Relaxed surfaces of IrAu8Ni12Co12 (P-3)

Miller indices refer to the conventional cell with roughly a = 5.0 Å, c = 19.4 Å. A slab's termination, or an adsorbate's site, needn't be the most stable one. Unless it was free, the lattice is the bulk crystal's, which may come from another functional.

A (0001) slab (8 Au, 12 Co, 1 Ir and 12 Ni atoms, net moment 28.4 μB), relaxed in RPBE with the first 20 atoms held:
33
Lattice="5.0291 0 0 -2.5146 4.3554 0 0 0 31.7361" pbc="T T F"
Ni 3.755 0.692 12.046
Ni 1.237 0.757 12.046
Ni 0 2.904 11.956
Ni 2.552 2.906 12.046
Co -0.013 1.457 14.043
Co -1.246 3.638 14.043
Co 1.259 3.616 14.043
Ni 2.515 1.452 14.074
Co 1.241 0.721 16.071
Co 3.784 0.714 16.071
Ni 0 2.904 16.08
Co 2.519 2.92 16.071
Co -0.004 1.435 18.122
Ni 2.515 1.452 18.113
Co -1.27 3.641 18.122
Co 1.274 3.634 18.122
Ni 0 2.904 20.118
Co 1.255 0.74 20.15
Co 3.761 0.717 20.15
Co 2.528 2.898 20.15
Au 2.515 1.452 7.064
Au 0 2.904 7.06
Ir 0 0 7.318
Au -0.824 1.465 9.624
Au 1.658 2.909 9.624
Au -0.834 4.337 9.624
Ni -0.036 1.449 22.142
Ni 1.278 3.6 22.142
Ni -1.242 3.662 22.142
Ni 2.515 1.452 22.224
Au 3.338 0.015 24.589
Au 0.858 1.457 24.589
Au 3.347 2.884 24.589

A (0001) slab with C added as an adsorbate (8 Au, 1 C, 12 Co, 1 Ir and 12 Ni atoms, net moment 29.3 μB), relaxed in RPBE with the first 27 atoms held:
34
Lattice="5.0291 0 0 -2.5146 4.3554 0 0 0 31.7361" pbc="T T F"
Au 3.338 0.015 5.897
Au 0.858 1.457 5.897
Au 3.347 2.884 5.897
Ni -0.036 1.449 8.344
Ni 2.515 1.452 8.262
Ni 1.278 3.6 8.344
Ni -1.242 3.662 8.344
Co 1.255 0.74 10.336
Co 3.761 0.717 10.336
Co 2.528 2.898 10.336
Ni 0 2.904 10.368
Co -0.004 1.435 12.364
Ni 2.515 1.452 12.373
Co -1.27 3.641 12.364
Co 1.274 3.634 12.364
Co 1.241 0.721 14.415
Co 3.784 0.714 14.415
Ni 0 2.904 14.406
Co 2.519 2.92 14.415
Co -0.013 1.457 16.444
Ni 2.515 1.452 16.412
Co -1.246 3.638 16.444
Co 1.259 3.616 16.444
Ni 3.755 0.692 18.44
Ni 1.237 0.757 18.44
Ni 2.552 2.906 18.44
Ni 0 2.904 18.53
Au 2.408 0.001 20.803
Au -0.11 1.422 20.755
Au 2.37 2.871 21.05
Ir 0.823 0.112 23.173
Au 0.802 3.373 23.846
Au 3.04 1.755 23.867
C 0.029 1.489 23.981

A (0001) slab with C added as an adsorbate (8 Au, 1 C, 12 Co, 1 Ir and 12 Ni atoms, net moment 29.6 μB), relaxed in RPBE with the first 27 atoms held:
34
Lattice="5.0291 0 0 -2.5146 4.3554 0 0 0 31.7361" pbc="T T F"
Au 3.338 0.015 5.897
Au 0.858 1.457 5.897
Au 3.347 2.884 5.897
Ni -0.036 1.449 8.344
Ni 2.515 1.452 8.262
Ni 1.278 3.6 8.344
Ni -1.242 3.662 8.344
Co 1.255 0.74 10.336
Co 3.761 0.717 10.336
Co 2.528 2.898 10.336
Ni 0 2.904 10.368
Co -0.004 1.435 12.364
Ni 2.515 1.452 12.373
Co -1.27 3.641 12.364
Co 1.274 3.634 12.364
Co 1.241 0.721 14.415
Co 3.784 0.714 14.415
Ni 0 2.904 14.406
Co 2.519 2.92 14.415
Co -0.013 1.457 16.444
Ni 2.515 1.452 16.412
Co -1.246 3.638 16.444
Co 1.259 3.616 16.444
Ni 3.755 0.692 18.44
Ni 1.237 0.757 18.44
Ni 2.552 2.906 18.44
Ni 0 2.904 18.53
Au -0.824 1.455 20.864
Au 1.666 2.914 20.864
Au -0.843 4.341 20.864
Au 2.515 1.452 23.376
Au 0 2.904 23.381
Ir 0 0 23.657
C 0 0 25.345

A (0001) slab (8 Au, 12 Co, 1 Ir and 12 Ni atoms, net moment 28.9 μB), relaxed in RPBE with the first 27 atoms held:
33
Lattice="5.0291 0 0 -2.5146 4.3554 0 0 0 31.7361" pbc="T T F"
Au 3.338 0.015 5.897
Au 0.858 1.457 5.897
Au 3.347 2.884 5.897
Ni -0.036 1.449 8.344
Ni 2.515 1.452 8.262
Ni 1.278 3.6 8.344
Ni -1.242 3.662 8.344
Co 1.255 0.74 10.336
Co 3.761 0.717 10.336
Co 2.528 2.898 10.336
Ni 0 2.904 10.368
Co -0.004 1.435 12.364
Ni 2.515 1.452 12.373
Co -1.27 3.641 12.364
Co 1.274 3.634 12.364
Co 1.241 0.721 14.415
Co 3.784 0.714 14.415
Ni 0 2.904 14.406
Co 2.519 2.92 14.415
Co -0.013 1.457 16.444
Ni 2.515 1.452 16.412
Co -1.246 3.638 16.444
Co 1.259 3.616 16.444
Ni 3.755 0.692 18.44
Ni 1.237 0.757 18.44
Ni 2.552 2.906 18.44
Ni 0 2.904 18.53
Au 2.378 0.031 20.794
Au -0.119 1.456 20.798
Au 2.375 2.917 20.99
Ir 0.775 0.14 23.169
Au 3.291 1.556 23.443
Au 0.741 3.027 23.441
